Relaxed surfaces of TiGeSi (Cmcm)

Miller indices refer to the conventional cell with roughly a = 3.6 Å, b = 14.1 Å, c = 3.6 Å. A slab's termination, or an adsorbate's site, needn't be the most stable one. Unless it was free, the lattice is the bulk crystal's, which may come from another functional.

A (010) slab with CO added as an adsorbate (CGe16OSi16Ti16), relaxed in RPBE with the first 24 atoms held:
50
Lattice="0 7.3172 0 -7.2485 -3.6586 0 0 0 27.0765" pbc="T T F"
Ge -3.624 0.915 6.143
Ge 0 0.915 6.143
Ge -3.624 4.573 6.143
Ge 0 4.573 6.143
Ti -5.436 -0.915 6.756
Ti -1.812 -0.915 6.756
Ti -5.436 2.744 6.756
Ti -1.812 2.744 6.756
Si -5.436 -2.744 8.737
Si -3.624 -0.915 8.735
Si -5.436 0.915 8.737
Si -1.812 0.915 8.737
Si -3.624 2.744 8.735
Si 0 2.744 8.735
Si -1.812 4.573 8.737
Si 0 6.403 8.735
Ti -3.624 0.915 10.759
Ti 0 0.915 10.759
Ti -3.624 4.573 10.759
Ti 0 4.573 10.759
Ge -5.436 -0.915 11.365
Ge -1.812 -0.915 11.365
Ge -5.436 2.744 11.365
Ge -1.812 2.744 11.365
Ge -5.418 0.915 13.215
Ge -1.795 0.915 13.212
Ge -5.418 4.573 13.209
Ge -1.792 4.573 13.212
Ti -7.228 -0.919 13.827
Ti -3.61 -0.919 13.827
Ti -7.228 2.749 13.827
Ti -3.61 2.749 13.827
Si -7.246 0.915 15.847
Si -3.592 0.915 15.847
Si -1.795 2.744 15.836
Si -1.795 6.402 15.836
Si -7.233 -2.744 15.851
Si -5.419 -0.897 15.853
Si -5.419 2.726 15.853
Si -3.604 4.573 15.851
Ti -5.419 0.915 17.812
Ti -1.803 0.915 17.807
Ti -1.787 4.573 17.807
Ti -5.419 4.573 17.929
Ge -3.59 -0.902 18.408
Ge -3.59 2.732 18.408
Ge 0 2.756 18.409
Ge 0 6.39 18.409
C -5.426 4.573 20.032
O -5.434 4.573 21.194
